Relaxed surfaces of CsTaTi2S6 (P63/mcm)

Miller indices refer to the conventional cell with roughly a = 5.9 Å, c = 17.4 Å. A slab's termination, or an adsorbate's site, needn't be the most stable one. Unless it was free, the lattice is the bulk crystal's, which may come from another functional.

A (0001) slab (4 Cs, 24 S, 4 Ta and 8 Ti atoms), relaxed in RPBE:
40
Lattice="5.9965 0 0 0 10.3863 0 0 0 34.3316" pbc="T T F"
Cs 0.001 0 8.597
S 3.982 0 11.227
S 1.01 1.745 11.226
S 4.003 3.453 11.196
S 0.988 5.193 11.193
S 4.003 6.933 11.196
S 1.01 8.641 11.226
Ta 2.991 5.193 12.641
Ta 0.006 0 12.715
Ti 3.008 1.76 12.685
Ti 5.989 3.487 12.669
Ti 5.989 6.899 12.669
Ti 3.008 8.627 12.685
S 2.018 0 14.148
S 1.99 3.463 14.137
S 5.001 5.193 14.14
S 1.99 6.924 14.137
S 4.991 1.752 14.152
S 4.991 8.634 14.152
Cs 0 0 17.174
Cs 2.998 5.193 17.157
S 2.002 0 20.192
S 4.988 1.731 20.194
S 1.993 3.441 20.179
S 5.016 5.193 20.184
S 1.993 6.946 20.179
S 4.988 8.656 20.194
Ti 0.009 3.433 21.647
Ta 3.004 5.193 21.617
Ti 0.009 6.953 21.647
Ta 5.99 0 21.691
Ti 2.99 1.706 21.662
Ti 2.99 8.68 21.662
S 3.987 0 23.138
S 1.004 1.74 23.136
S 4.008 3.448 23.106
S 0.984 5.193 23.104
S 4.008 6.938 23.106
S 1.004 8.647 23.136
Cs 2.999 5.193 25.734

A (0001) slab with H2O added as an adsorbate (4 Cs, 2 H, 1 O, 24 S, 4 Ta and 8 Ti atoms), relaxed in RPBE with the first 33 atoms held:
43
Lattice="5.9965 0 0 0 10.3863 0 0 0 34.3316" pbc="T T F"
Cs 0.001 0 7.347
S 4.003 3.453 9.946
S 0.988 5.193 9.943
S 4.003 6.933 9.946
S 3.982 0 9.977
S 1.01 1.745 9.976
S 1.01 8.641 9.976
Ti 3.008 1.76 11.435
Ti 5.989 3.487 11.419
Ta 2.991 5.193 11.391
Ti 5.989 6.899 11.419
Ti 3.008 8.627 11.435
Ta 0.006 0 11.465
S 2.018 0 12.898
S 4.991 1.752 12.902
S 1.99 3.463 12.887
S 5.001 5.193 12.89
S 1.99 6.924 12.887
S 4.991 8.634 12.902
Cs 0 0 15.924
Cs 2.998 5.193 15.907
S 2.002 0 18.942
S 4.988 1.731 18.944
S 1.993 3.441 18.929
S 5.016 5.193 18.934
S 1.993 6.946 18.929
S 4.988 8.656 18.944
Ta 5.99 0 20.441
Ti 2.99 1.706 20.412
Ti 0.009 3.433 20.397
Ta 3.004 5.193 20.367
Ti 0.009 6.953 20.397
Ti 2.99 8.68 20.412
S 4.006 6.938 21.848
S 3.987 0 21.889
S 1.003 1.736 21.89
S 4.002 3.451 21.851
S 0.996 5.198 21.864
S 1.003 8.648 21.883
H 0.383 4.163 23.841
H 0.254 2.859 24.599
Cs 3.277 5.238 24.68
O 0.288 3.819 24.763

A (0001) slab with H2O added as an adsorbate (4 Cs, 2 H, 1 O, 24 S, 4 Ta and 8 Ti atoms), relaxed in RPBE with the first 33 atoms held:
43
Lattice="5.9965 0 0 0 10.3863 0 0 0 34.3316" pbc="T T F"
Cs 0.001 0 7.347
S 4.003 3.453 9.946
S 0.988 5.193 9.943
S 4.003 6.933 9.946
S 3.982 0 9.977
S 1.01 1.745 9.976
S 1.01 8.641 9.976
Ti 3.008 1.76 11.435
Ti 5.989 3.487 11.419
Ta 2.991 5.193 11.391
Ti 5.989 6.899 11.419
Ti 3.008 8.627 11.435
Ta 0.006 0 11.465
S 2.018 0 12.898
S 4.991 1.752 12.902
S 1.99 3.463 12.887
S 5.001 5.193 12.89
S 1.99 6.924 12.887
S 4.991 8.634 12.902
Cs 0 0 15.924
Cs 2.998 5.193 15.907
S 2.002 0 18.942
S 4.988 1.731 18.944
S 1.993 3.441 18.929
S 5.016 5.193 18.934
S 1.993 6.946 18.929
S 4.988 8.656 18.944
Ta 5.99 0 20.441
Ti 2.99 1.706 20.412
Ti 0.009 3.433 20.397
Ta 3.004 5.193 20.367
Ti 0.009 6.953 20.397
Ti 2.99 8.68 20.412
S 0.993 5.209 21.837
S 3.997 6.921 21.845
S 1.007 1.73 21.889
S 4.007 3.463 21.87
S 1.001 8.646 21.879
S 3.987 10.381 21.9
H 4.623 2.479 23.859
H 4.727 1.161 24.6
Cs 1.734 3.553 24.671
O 4.714 2.119 24.774
